Relaxed structures from a DFT study of the gas-phase oxidative addition Pt(CH3)2(cod) + HI → PtH(CH3)2(cod)I; cod: 1,5-cyclooctadiene

They can include metastable forms and fragments. Learned potentials proposed many of the starting structures.

A free molecule (10 C, 19 H, 1 I and 1 Pt atoms, singlet), relaxed in ωB97X-D3(BJ):
31
pbc="F F F"
Pt -0.984 -0.379 -0.054
C -1.836 -2.237 -0.318
H -1.243 -2.967 0.254
H -1.854 -2.528 -1.378
H -2.859 -2.241 0.077
C -2.844 0.398 -0.475
H -2.768 1.496 -0.527
H -3.538 0.13 0.331
H -3.236 0.025 -1.43
C 0.186 1.58 -0.648
H -0.541 2.039 -1.324
C -0.053 1.657 0.702
H -0.96 2.168 1.04
C 0.973 1.363 1.774
H 0.438 1.302 2.729
H 1.659 2.227 1.845
C 1.795 0.069 1.58
H 2.071 -0.306 2.576
H 2.744 0.291 1.067
C 1.114 -1.068 0.834
H 0.799 -1.924 1.434
C 1.141 -1.227 -0.53
H 0.883 -2.213 -0.928
C 1.77 -0.271 -1.523
H 1.362 -0.51 -2.516
H 2.855 -0.476 -1.578
C 1.545 1.226 -1.232
H 1.673 1.784 -2.172
H 2.323 1.602 -0.552
H -0.887 -0.391 -1.608
I -1.729 -0.621 2.551
